Relaxed surfaces of AuPCa2 (Fm-3m)

Miller indices refer to the conventional cell with roughly a = 7.2 Å. A slab's termination, or an adsorbate's site, needn't be the most stable one. Unless it was free, the lattice is the bulk crystal's, which may come from another functional.

A (111) slab (8 Au, 16 Ca and 8 P atoms), relaxed in r2SCAN:
32
Lattice="5.0382 0 0 0 8.7264 0 0 0 31.4746" pbc="T T F"
Au 0 8.719 7.546
Ca 2.519 7.401 8.511
Ca 0 2.793 8.593
P 0 5.683 9.462
P 2.519 1.57 9.621
Ca 2.519 4.4 10.622
Ca 0 8.697 10.581
Au 0 2.893 11.609
Au 2.519 7.302 11.581
Ca 0 5.792 12.638
Ca 2.519 1.487 12.666
P 2.519 4.417 13.712
P 0 8.673 13.654
Ca 0 2.89 14.7
Ca 2.519 7.29 14.715
Au 0 5.799 15.723
Au 2.519 1.473 15.751
Ca 2.519 4.382 16.774
Ca 0 8.708 16.759
P 0 2.855 17.763
P 2.519 7.325 17.82
Ca 2.519 1.48 18.836
Ca 0 5.785 18.809
Au 2.519 4.379 19.865
Au 0 8.696 19.893
Ca 0 2.872 20.853
Ca 2.519 7.302 20.893
P 0 5.702 21.854
P 2.519 1.589 22.013
Ca 2.519 4.479 22.881
Ca 0 8.598 22.963
Au 2.519 7.28 23.929

A (111) slab (4 Au, 8 Ca and 4 P atoms), relaxed in r2SCAN with the first 6 atoms held:
16
Lattice="5.0382 0 0 -2.5191 4.3632 0 0 0 30.4462" pbc="T T F"
P 2.519 1.454 12.652
Ca 0 0 13.68
Au 0 2.909 14.709
Ca 2.519 1.454 15.737
P 0 0 16.766
Ca 0 2.909 17.794
Ca 0 0 7.661
P 0 2.909 8.296
Ca 2.519 1.454 9.656
Au 0 0 10.637
Ca 0 2.909 11.702
Au 2.519 1.454 18.896
Ca 0 0 19.932
P 0 2.909 20.736
Ca 2.519 1.454 22.078
Au 0 0 22.905

A (331) slab (14 Au, 28 Ca and 14 P atoms), relaxed in r2SCAN:
56
Lattice="10.0763 0 0 2.5191 10.9804 0 0 0 26.4622" pbc="T T F"
Au 10.081 0.053 7.477
Ca 4.974 9.449 8.061
Ca 10.139 9.454 8.061
P 2.52 7.674 8.435
P 7.558 7.871 8.355
Ca 5.059 6.004 8.672
Ca 10.05 6.011 8.658
Au 2.533 4.135 9.082
Au 7.547 4.103 9.07
Ca 10.103 2.223 9.431
Ca 5.018 2.276 9.563
P 2.617 0.554 10.107
P 7.454 0.581 10.071
Ca 2.513 9.886 10.445
Ca 7.562 9.815 10.541
Au 5.009 8.134 10.776
Au 10.103 8.129 10.786
Ca 2.519 6.377 11.135
Ca 7.557 6.395 11.101
P 5.071 4.59 11.444
P 10.05 4.595 11.374
Ca 7.577 2.906 11.937
Ca 2.503 2.924 11.952
Au 5.043 1.223 12.47
Au 10.081 1.217 12.455
Ca 5.042 10.427 12.922
Ca 10.079 10.432 12.913
P 2.517 8.703 13.196
P 7.56 8.635 13.267
Ca 5.035 6.91 13.54
Ca 10.073 6.905 13.549
Au 2.514 5.135 13.992
Au 7.553 5.14 14.007
Ca 5.054 3.433 14.51
Ca 10.056 3.451 14.525
P 2.486 1.767 15.018
P 7.584 1.762 15.088
Ca 7.557 10.961 15.328
Ca 2.52 10.942 15.361
Au 5.067 9.203 15.686
Au 10.05 9.208 15.677
Ca 2.515 7.522 15.922
Ca 7.563 7.452 16.017
P 4.941 5.803 16.356
P 10.179 5.776 16.391
Ca 2.54 4.081 16.899
Ca 7.531 4.134 17.032
Au 5.024 2.222 17.38
Au 10.087 2.254 17.393
Ca 7.584 0.346 17.805
Ca 2.498 0.353 17.79
P 7.557 9.664 18.027
P 2.518 9.467 18.108
Ca 5.102 7.889 18.401
Ca 10.014 7.883 18.401
Au 7.553 6.304 18.985

A (110) slab (6 Au, 12 Ca and 6 P atoms), relaxed in r2SCAN:
24
Lattice="5.0382 0 0 0 7.125 0 0 0 27.6154" pbc="T T F"
Au 0 0 7.527
Ca 2.519 1.848 7.535
Ca 2.519 5.277 7.535
P 0 3.563 7.649
P 2.519 0 9.932
Ca 0 1.778 10.03
Au 2.519 3.563 10.024
Ca 0 5.347 10.03
Ca 2.519 1.78 12.525
Ca 2.519 5.345 12.525
Au 0 0 12.578
P 0 3.563 12.609
P 2.519 0 15.007
Au 2.519 3.563 15.037
Ca 0 1.783 15.09
Ca 0 5.342 15.09
Au 0 0 17.591
Ca 2.519 1.784 17.585
Ca 2.519 5.341 17.585
P 0 3.563 17.684
P 2.519 0 19.966
Ca 0 1.715 20.08
Au 2.519 3.563 20.089
Ca 0 5.41 20.08

A (211) slab (8 Au, 16 Ca and 8 P atoms), relaxed in r2SCAN:
32
Lattice="5.0382 0 0 0 12.3409 0 0 0 25.2008" pbc="T T F"
Au 0 7.831 7.358
Ca 0 4.602 7.53
Ca 0 11.166 7.6
P 0 1.719 7.8
Ca 2.519 1.164 8.857
Ca 2.519 7.354 8.905
P 2.519 10.347 8.923
Au 2.519 4.397 8.971
Au 0 0.046 10.341
P 0 6.104 10.398
Ca 0 3.06 10.521
Ca 0 9.295 10.489
P 2.519 2.195 11.795
Au 2.519 8.27 11.807
Ca 2.519 11.431 11.833
Ca 2.519 5.214 11.888
Ca 0 7.127 13.312
Ca 0 0.91 13.368
Au 0 4.071 13.394
P 0 10.146 13.406
Ca 2.519 3.046 14.712
Ca 2.519 9.281 14.679
P 2.519 6.237 14.803
Au 2.519 12.294 14.86
Au 0 7.944 16.23
P 0 1.993 16.277
Ca 0 4.987 16.296
Ca 0 11.177 16.343
P 2.519 10.622 17.401
Ca 2.519 1.175 17.601
Ca 2.519 7.738 17.67
Au 2.519 4.51 17.843
